Relaxed structures from a DFT study of one Ta atom on free-standing monolayer 1T-HfS2 with two S vacancies, one in each face and as close as they can be

They can include metastable forms and reference structures, such as a clean host or a free molecule. Learned potentials proposed many of the starting structures, and made any amorphous part.

A slab (Hf16S30Ta, net moment 3 μB), relaxed in r2SCAN+rVV10:
47
Lattice="14.5334 0 0 -7.2667 12.5863 0 0 0 17" pbc="T T F"
S 0.699 2.723 6.769
S -4.561 11.834 6.769
S 4.732 2.734 6.897
S -0.951 5.776 7.124
S 2.745 5.786 7.074
S -2.742 8.879 7.124
S -0.886 12.074 7.074
S 11.888 2.6 7.211
S 8.242 2.656 7.185
S 6.419 5.814 7.185
S 9.988 5.769 7.195
S 0.909 8.918 7.165
S 8.193 8.999 7.21
S 4.527 9.009 7.258
S 2.796 12.006 7.258
Hf 2.635 1.524 7.783
Hf 0.91 4.667 8.442
Hf -2.772 11.045 8.442
Hf 6.316 1.604 8.51
Hf 4.545 4.672 8.51
Hf 10.041 1.581 8.617
Hf -0.693 1.676 8.648
Hf 11.802 4.714 8.591
Hf 2.683 7.76 8.582
Hf -0.93 7.856 8.559
Hf 6.388 7.909 8.616
Hf 9.982 7.867 8.591
Hf 0.794 11.034 8.583
Hf -6.164 11.151 8.648
Hf 8.159 4.713 8.661
Hf 4.29 10.87 8.901
S 4.312 0.641 9.772
S 2.709 3.417 9.772
S 11.997 0.508 9.939
S 6.437 10.139 9.939
S 8.133 0.543 9.994
S 6.318 3.65 10.028
S 0.896 6.734 9.982
S -2.715 6.826 10.039
S 4.535 6.775 9.993
S -0.989 9.999 9.982
S -0.788 3.659 10.062
S 10.03 3.655 10.074
S 8.178 6.863 10.074
S -4.494 10.078 10.062
Ta 1.897 1.097 10.231
S 2.562 9.873 10.175

A slab (Hf16S30Ta, net moment 3 μB), relaxed in r2SCAN+rVV10:
47
Lattice="14.5334 0 0 -7.2667 12.5863 0 0 0 17" pbc="T T F"
S -4.502 12.015 6.629
S 4.611 2.659 6.898
S -2.71 8.914 6.939
S 8.16 8.895 6.92
S -0.876 12.065 6.941
S 0.806 2.604 6.954
S 8.215 2.614 7.034
S -0.932 5.75 7.008
S 2.73 5.758 6.983
S 6.346 5.793 7.011
S 9.987 5.763 6.993
S 0.92 8.92 7.017
S 11.847 2.558 7.057
S 4.523 9.011 7.074
S 2.796 12.044 7.115
Hf 2.704 1.442 8.148
Hf -6.222 11.122 8.242
Hf 6.282 1.56 8.386
Hf 0.934 4.695 8.415
Hf 4.548 4.673 8.441
Hf 8.153 4.739 8.447
Hf 11.761 4.792 8.438
Hf -0.955 7.887 8.383
Hf 6.383 7.906 8.43
Hf -4.567 7.961 8.365
Hf 0.796 11.024 8.419
Hf -2.816 11.072 8.379
Hf 9.934 1.571 8.527
Hf -0.937 1.685 8.503
Hf 2.701 7.795 8.451
Hf 4.361 10.907 8.701
S 4.494 0.595 9.831
S 2.692 3.526 9.778
S -4.607 9.997 9.844
S 6.482 10.126 9.764
S 8.14 0.51 9.9
S 11.905 0.52 9.906
S -0.874 3.651 9.91
S 6.351 3.664 9.876
S 9.992 3.697 9.902
S -2.74 6.837 9.863
S 0.883 6.793 9.852
S 4.552 6.812 9.864
S 8.179 6.857 9.864
S -0.994 9.991 9.854
S 2.623 9.897 9.989
Ta -4.911 12.302 10.371

A slab (Hf16S30Ta, net moment 3 μB), relaxed in r2SCAN+rVV10:
47
Lattice="14.5334 0 0 -7.2667 12.5863 0 0 0 17" pbc="T T F"
S 0.93 2.612 6.877
S 11.714 2.629 6.859
S -0.917 5.767 6.924
S 9.972 5.76 6.901
S 8.132 8.834 6.859
S -2.733 8.912 6.924
S -4.541 12.089 6.876
S 4.541 2.624 6.985
S 8.155 2.597 6.992
S 2.761 5.793 6.961
S 6.324 5.768 6.992
S 0.943 8.938 6.99
S 4.531 9.021 7.047
S 2.809 12.003 7.047
S -0.872 12.085 6.961
Hf -0.943 1.685 8.209
Hf -6.28 10.931 8.209
Hf 2.755 1.593 8.325
Hf 0.91 4.739 8.338
Hf 11.757 4.726 8.349
Hf 9.969 7.823 8.349
Hf -0.912 7.867 8.345
Hf -2.71 11.008 8.338
Hf 10.029 1.551 8.403
Hf 8.151 4.709 8.401
Hf 2.734 7.857 8.432
Hf 6.355 7.913 8.403
Hf 0.902 11.029 8.432
Hf 6.384 1.568 8.457
Hf 4.548 4.748 8.457
Hf 4.469 10.973 8.692
S 4.457 0.502 9.812
S -0.888 3.575 9.765
S 2.661 3.613 9.812
S 10.002 3.691 9.825
S -2.737 6.813 9.792
S 0.878 6.791 9.812
S 8.195 6.82 9.825
S -4.616 10.034 9.765
S -0.949 9.955 9.812
S 8.172 0.523 9.887
S 11.85 0.647 9.883
S 6.362 3.676 9.882
S 4.536 6.819 9.887
S 6.484 9.943 9.883
S 2.69 9.946 10.01
Ta 6.772 12.303 10.141

A slab (Hf16S30Ta, net moment 3 μB), relaxed in r2SCAN+rVV10:
47
Lattice="14.5334 0 0 -7.2667 12.5863 0 0 0 17" pbc="T T F"
S 1.123 2.892 6.535
S 11.548 2.741 6.691
S -0.958 5.927 6.857
S 2.842 5.913 6.935
S 4.589 2.63 6.957
S 0.924 8.978 7.041
S 8.145 2.588 7.072
S 6.401 5.777 7.107
S 9.89 5.837 7.082
S 4.713 8.971 7.213
S -2.882 9.058 7.244
S -1.05 11.993 7.216
S 2.92 11.962 7.164
S 8.137 8.911 7.442
Hf -0.842 1.986 7.671
S -5.304 12.037 8.021
Hf 0.934 4.905 8.192
Hf 2.668 1.791 8.267
Hf -2.701 4.759 8.299
Hf 10.053 1.582 8.395
Hf 4.552 4.722 8.42
Hf -0.925 7.947 8.441
Hf 6.339 1.538 8.535
Hf 2.756 7.948 8.483
Hf 0.948 11.076 8.494
Hf 8.181 4.636 8.573
Hf 6.325 7.674 8.743
Hf 10.026 7.707 8.705
Hf 4.749 10.965 8.751
Hf -2.824 10.989 8.875
Ta 0.002 0.267 9.35
Hf 8.131 10.316 9.441
S -0.804 3.614 9.537
S 12.141 0.705 9.737
S 2.572 3.695 9.787
S 0.9 6.816 9.804
S 8.25 0.571 9.919
S 4.42 0.698 9.924
S 10.125 3.636 9.858
S 6.304 3.665 9.939
S -2.585 6.682 9.938
S 4.39 6.678 10.004
S -0.842 9.961 10.009
S 2.736 9.995 9.988
S 8.21 6.645 10.133
S 6.056 9.576 10.465
S -4.264 9.678 10.464

A slab (Hf16S30Ta, net moment 1 μB), relaxed in r2SCAN+rVV10:
47
Lattice="14.5334 0 0 -7.2667 12.5863 0 0 0 17" pbc="T T F"
S 4.747 2.817 6.775
S -2.746 8.92 6.81
S 8.146 8.875 6.78
S -4.641 12.169 6.81
S 0.853 2.522 6.915
S 11.712 2.658 6.89
S -0.943 5.762 6.891
S 0.901 8.944 6.919
S -0.813 12.134 6.902
S 8.255 2.657 6.994
S 2.725 5.825 6.975
S 6.433 5.829 6.997
S 9.971 5.759 6.956
S 2.932 11.994 7.21
S 4.51 9.181 7.648
Hf 3.008 1.8 8.006
Hf 8.195 10.9 8.095
Hf 13.45 1.68 8.242
Hf -2.716 11.052 8.181
Hf 0.864 4.715 8.298
Hf -4.503 7.863 8.341
Hf -0.979 7.884 8.292
Hf 6.477 1.625 8.404
Hf -2.744 4.771 8.4
Hf 4.609 4.888 8.404
Hf 0.878 11.015 8.427
Ta 4.999 11.537 8.442
Hf 10.039 1.57 8.513
Hf 8.218 4.721 8.483
Hf 2.487 7.828 8.49
Hf 6.53 7.862 8.452
S 4.441 0.596 9.621
S -4.574 10.103 9.627
S 2.728 3.602 9.673
S -1.074 10.004 9.721
S -0.892 3.635 9.772
S 0.743 6.721 9.849
S -2.734 6.885 9.833
S 8.158 0.546 9.901
S 6.354 3.704 9.859
S 10.031 3.738 9.902
S 4.551 6.869 9.947
S 8.267 6.885 9.916
S 6.693 10.218 9.908
S 11.919 0.685 10.035
Hf 4.473 9.31 10.225
S 2.143 9.815 10.221

A slab (Hf16S30Ta, net moment 3 μB), relaxed in r2SCAN+rVV10:
47
Lattice="14.5334 0 0 -7.2667 12.5863 0 0 0 17" pbc="T T F"
S 2.479 12.072 6.736
S 8.149 2.613 6.811
S 4.612 2.72 6.783
S -0.904 5.71 6.776
S 9.996 5.72 6.806
S -2.763 8.902 6.779
S -0.972 12.08 6.828
S 0.892 2.578 6.86
S 2.772 5.904 6.89
S 6.348 5.883 6.941
S 0.951 8.901 6.869
S 8.059 8.934 6.915
S -4.755 12.075 6.916
S 11.979 2.235 6.972
Ta 4.831 12.232 7.434
S 4.708 9.576 7.48
Hf 2.869 1.68 8.075
Hf 11.863 4.561 8.205
Hf 0.915 4.721 8.229
Hf -0.94 7.861 8.214
Hf -2.799 11.003 8.235
Hf 9.915 1.491 8.297
Hf 6.369 1.578 8.302
Hf 8.227 4.646 8.28
Hf 4.546 4.81 8.345
Hf -4.497 7.802 8.264
Hf 7.996 10.956 8.3
Hf 0.852 11.062 8.29
Hf 2.639 7.94 8.416
Hf -0.678 1.536 8.54
Hf 6.441 7.827 8.508
S -2.715 6.725 9.63
S 4.459 0.551 9.661
S 2.712 3.627 9.684
S 6.365 3.68 9.728
S 10.014 3.658 9.698
S 0.861 6.812 9.72
S -1.021 9.931 9.664
S -4.59 9.977 9.653
Hf 4.659 10.685 9.708
S 8.109 0.503 9.78
S 11.841 0.574 9.783
S -0.862 3.751 9.768
S 8.279 6.76 9.774
S 4.517 6.869 9.82
S 2.365 9.881 10.062
S 6.818 9.752 10.264

A slab (Hf16S30Ta, net moment 3 μB), relaxed in r2SCAN+rVV10:
47
Lattice="14.5334 0 0 -7.2667 12.5863 0 0 0 17" pbc="T T F"
Ta 6.342 10.405 6.629
S 4.658 2.679 7.008
S 0.872 2.538 7.092
S 8.215 2.634 7.146
S 11.814 2.585 7.088
S -0.925 5.784 7.096
S 2.761 5.794 7.098
S 9.989 5.794 7.136
S 6.385 5.859 7.144
S -2.755 8.934 7.135
S 0.924 8.921 7.122
S -0.903 12.052 7.135
S 4.511 8.992 7.166
S 8.185 8.99 7.156
S -4.741 12.038 7.238
S 2.874 12.02 7.221
Hf 2.915 1.68 8.297
Hf 6.439 1.561 8.546
Hf 13.549 1.657 8.493
Hf 0.945 4.771 8.472
Hf 10.007 1.54 8.584
Hf -2.757 4.799 8.562
Hf 4.595 4.825 8.579
Hf 8.187 4.773 8.616
Hf -0.908 7.898 8.551
Hf 2.78 7.927 8.613
Hf 9.93 7.936 8.635
Hf 6.359 7.976 8.62
Hf -2.765 11.013 8.569
Hf 0.954 10.986 8.559
Hf 8.02 10.948 8.76
Hf 4.675 10.967 8.85
S 4.476 0.591 9.925
S -0.866 3.608 9.941
S 2.712 3.603 9.884
S 8.188 0.517 10.016
S 11.882 0.606 10.044
S 6.354 3.665 9.981
S 10.026 3.684 9.991
S -2.711 6.821 10.006
S 0.901 6.781 9.964
S -0.917 9.989 9.988
S 4.528 6.793 10.058
S 8.175 6.805 10.06
S 2.666 9.924 10.1
S -4.509 9.968 10.081
S 6.385 9.905 10.371

A slab (Hf16S30Ta, net moment 3 μB), relaxed in r2SCAN+rVV10:
47
Lattice="14.5334 0 0 -7.2667 12.5863 0 0 0 17" pbc="T T F"
Ta 12.194 0.283 6.63
S 4.659 2.689 7.01
S 8.277 2.593 7.145
S -0.896 5.729 7.136
S 10.023 5.747 7.137
S 2.73 5.773 7.136
S 6.399 5.791 7.147
S -2.709 8.887 7.097
S 0.932 8.919 7.124
S 8.156 8.931 7.088
S -4.622 12.067 7.093
S -0.858 12.074 7.099
S 0.8 2.459 7.236
S 11.891 2.587 7.155
S 4.59 9.059 7.223
S 2.788 11.989 7.166
Hf 2.922 1.679 8.298
Hf 4.582 4.79 8.549
Hf 8.219 10.898 8.493
Hf -2.652 11.013 8.472
Hf 10.101 1.512 8.62
Hf 6.488 1.56 8.579
Hf 11.85 4.624 8.634
Hf 0.899 4.681 8.569
Hf 8.238 4.697 8.617
Hf -4.478 7.793 8.562
Hf -0.871 7.846 8.554
Hf 2.735 7.913 8.56
Hf 6.348 7.888 8.585
Hf 1 11.024 8.613
Hf 13.505 1.466 8.759
Hf 4.579 11.142 8.852
S 4.486 0.541 9.884
S 2.759 3.573 9.925
S -4.564 10.026 9.941
S 6.362 3.663 9.983
S -2.704 6.821 10.007
S 0.936 6.792 9.99
S 4.552 6.827 10.017
S 8.215 6.835 9.992
S -0.933 9.971 9.965
S 6.477 9.981 10.045
S 8.158 0.519 10.058
S -0.878 3.691 10.082
S 9.993 3.671 10.06
S 2.67 9.927 10.102
S 11.782 0.57 10.37
